Relaxed structures: Al0.25Ga0.75Sb/Al0.875Ga0.125Sb on Al0.875Ga0.125Sb(001)

Each layer is strained to the substrate's lattice, and an alloy is one quasirandom cell.

Bulk Al0.25Ga0.75Sb, strained in its (001) plane (4 Al, 12 Ga and 16 Sb atoms), relaxed in r2SCAN+rVV10:
32
Lattice="8.7087 0 0 0 8.7087 0 0 0 12.1939" pbc="T T T"
Ga 4.362 4.356 0.758
Ga 8.701 4.357 0.757
Ga 4.363 8.706 0.758
Al 8.703 8.707 0.758
Sb 2.186 0 2.279
Sb 2.178 4.355 2.271
Sb 6.531 4.356 2.29
Sb 6.523 8.706 2.298
Al 2.18 2.179 3.812
Ga 6.529 2.179 3.816
Al 2.18 6.53 3.812
Ga 6.529 6.529 3.816
Sb 4.364 2.179 5.347
Sb 8.699 2.177 5.343
Sb 4.365 6.529 5.343
Sb 8.698 6.531 5.34
Ga 4.362 4.357 6.863
Ga 8.701 4.357 6.863
Ga 4.362 8.706 6.863
Ga 8.701 8.706 6.863
Sb 6.531 -0.001 8.39
Sb 2.179 4.364 8.372
Sb 6.529 4.355 8.387
Sb 2.177 8.7 8.376
Al 2.178 2.18 9.903
Ga 6.529 2.18 9.904
Ga 2.179 6.529 9.902
Ga 6.53 6.528 9.903
Sb 4.365 2.178 11.435
Sb 8.697 2.186 11.428
Sb 4.357 6.531 11.427
Sb 8.706 6.523 11.42

A superlattice of the two layers (28 Al, 20 Ga and 48 Sb atoms), relaxed in r2SCAN:
96
Lattice="8.7087 0 0 0 8.7087 0 0 0 36.7743" pbc="T T T"
Al 8.706 0 0.75
Ga 4.36 0 0.754
Ga 4.359 4.354 0.754
Ga 8.704 4.354 0.752
Sb 2.184 0 2.275
Sb 6.525 0.001 2.288
Sb 2.177 4.354 2.269
Sb 6.531 4.354 2.283
Al 2.18 2.178 3.806
Ga 6.529 2.179 3.811
Al 2.18 6.531 3.805
Ga 6.529 6.53 3.807
Sb 4.362 2.18 5.34
Sb 8.701 2.177 5.337
Sb 4.365 6.529 5.335
Sb 8.698 6.532 5.332
Ga 4.362 4.357 6.857
Ga 8.701 4.357 6.857
Ga 4.362 8.706 6.857
Ga 8.701 8.706 6.857
Sb 6.532 0 8.385
Sb 2.179 4.362 8.368
Sb 6.53 4.355 8.382
Sb 2.177 8.702 8.371
Al 2.178 2.18 9.901
Ga 6.53 2.18 9.901
Ga 2.179 6.529 9.896
Ga 6.531 6.529 9.899
Sb 4.365 2.177 11.431
Sb 8.698 2.184 11.426
Sb 4.357 6.532 11.422
Sb 8.706 6.525 11.418
Ga 4.361 4.357 12.947
Ga 8.702 4.357 12.946
Ga 4.363 8.707 12.949
Al 8.704 8.707 12.953
Sb 2.189 0 14.471
Sb 2.178 4.355 14.459
Sb 6.531 4.357 14.478
Sb 6.522 8.705 14.491
Al 2.182 2.182 15.999
Ga 6.526 2.182 16.006
Al 2.182 6.527 15.999
Ga 6.526 6.526 16.009
Sb 4.36 2.187 17.541
Sb 8.702 2.177 17.529
Sb 4.36 6.522 17.542
Sb 8.703 6.531 17.53
Al 4.36 0.001 19.073
Al 8.704 0 19.068
Ga 4.359 4.354 19.074
Al 8.704 4.354 19.067
Sb 2.177 0.001 20.607
Sb 6.533 0 20.614
Sb 2.183 4.353 20.602
Sb 6.526 4.354 20.609
Al 2.18 2.178 22.149
Al 6.529 2.178 22.149
Al 2.18 6.53 22.145
Al 6.529 6.53 22.148
Sb 4.356 2.177 23.694
Sb 8.707 2.179 23.69
Sb 0.001 6.53 23.685
Sb 4.354 6.532 23.688
Al 4.356 4.357 25.231
Al 8.707 4.357 25.23
Al 4.356 8.706 25.232
Al 8.708 8.706 25.231
Sb 2.179 0 26.77
Sb 2.177 4.354 26.767
Sb 6.532 4.361 26.774
Sb 6.53 8.702 26.777
Al 2.178 2.179 28.309
Al 6.531 2.18 28.312
Al 2.178 6.529 28.306
Ga 6.529 6.529 28.311
Sb 0.001 2.177 29.847
Sb 4.36 6.526 29.845
Sb 8.703 6.532 29.84
Sb 4.354 2.183 29.851
Ga 4.357 4.357 31.378
Al 8.706 4.356 31.38
Al 4.357 8.708 31.386
Al 8.706 8.707 31.384
Sb 6.532 0 32.927
Sb 2.186 4.357 32.913
Sb 6.522 4.354 32.915
Sb 2.177 8.706 32.924
Al 2.181 2.181 34.46
Al 6.527 2.182 34.46
Al 2.181 6.527 34.463
Al 6.527 6.527 34.46
Sb 4.356 2.178 36.004
Sb 8.707 2.186 35.993
Sb 4.357 6.531 36.005
Sb 8.706 6.522 35.994
